Relaxed surfaces of PNO (Cc)

Miller indices refer to the conventional cell with roughly a = 6.5 Å, b = 6.5 Å, c = 4.8 Å, beta = 133.0°. A slab's termination, or an adsorbate's site, needn't be the most stable one. Unless it was free, the lattice is the bulk crystal's, which may come from another functional.

A (100) slab (10 N, 10 O and 10 P atoms), relaxed in r2SCAN with the first 12 atoms held:
30
Lattice="4.9728 0 0 0 6.5738 0 0 0 25.1613" pbc="T T F"
P 2.375 2.563 10.618
P 4.861 4.011 10.618
N 3.887 2.826 10.891
N 1.401 3.747 10.891
O 1.964 1.244 11.429
O 4.45 5.33 11.429
P 2.22 0.724 12.922
P 4.706 5.85 12.922
N 3.732 0.461 13.196
N 1.246 6.113 13.196
O 1.809 2.043 13.733
O 4.295 4.531 13.733
O 4.682 5.265 6.729
P 4.963 5.69 8.085
N 1.552 6.013 8.423
N 4.112 0.411 8.662
P 2.588 0.503 8.67
O 2.107 1.939 9.133
O 4.616 4.492 9.135
P 2.086 2.613 15.214
P 4.56 4.035 15.241
N 3.601 2.818 15.476
N 1.12 3.796 15.466
O 4.191 5.347 16.019
O 1.531 1.353 16.095
P 1.939 0.413 17.279
N 3.418 0.472 17.64
P 4.292 5.669 17.652
N 0.856 6.143 17.891
O 3.889 4.5 18.414

A (001) slab (20 N, 20 O and 20 P atoms), relaxed in r2SCAN with the first 32 atoms held:
60
Lattice="6.556 0 0 0 6.5738 0 0 0 31.1315" pbc="T T F"
P 1.189 0.724 11.195
P 4.467 4.011 11.195
N 6.477 0.461 12.063
O 2.421 1.244 12.077
N 3.199 3.747 12.063
O 5.699 4.531 12.077
P 2.699 2.563 12.942
P 5.977 5.85 12.942
O 3.93 2.043 13.825
N 1.43 2.826 13.811
O 0.652 5.33 13.825
N 4.708 6.113 13.811
P 4.208 0.724 14.69
P 0.93 4.011 14.69
N 2.94 0.461 15.559
O 5.44 1.244 15.573
N 6.218 3.747 15.559
O 2.162 4.531 15.573
P 5.718 2.563 16.438
P 2.44 5.85 16.438
O 0.393 2.043 17.32
N 4.449 2.826 17.307
O 3.671 5.33 17.32
N 1.171 6.113 17.307
P 0.671 0.724 18.186
P 3.949 4.011 18.186
N 5.959 0.461 19.055
O 1.903 1.244 19.068
N 2.681 3.747 19.055
O 5.181 4.531 19.068
P 2.181 2.563 19.934
P 5.459 5.85 19.934
O 0.866 3.934 6.499
N 0.023 6.142 7.62
P 0.811 4.696 7.733
O 2.421 5.067 8.123
P 5.473 0.434 8.157
O 5.995 1.902 8.243
N 3.992 0.407 8.572
N 0.278 4.134 9.114
P 3.016 5.91 9.289
P 6.279 2.792 9.561
O 4.146 5.157 10.157
N 1.845 6.269 10.238
O 0.895 2.009 10.31
N 4.992 2.742 10.447
N 0.897 2.875 20.745
O 0.037 5.315 20.837
O 3.368 2.103 20.869
N 4.263 6.265 20.938
P 0.776 4.138 21.682
O 2.134 4.943 21.69
P 4.045 1.098 21.897
O 5.243 1.908 22.346
P 3.466 5.426 22.363
N 3.222 0.311 22.991
N 4.161 4.222 22.95
N 0.199 3.94 23.083
P 5.356 3.312 23.523
O 5.197 2.726 24.833
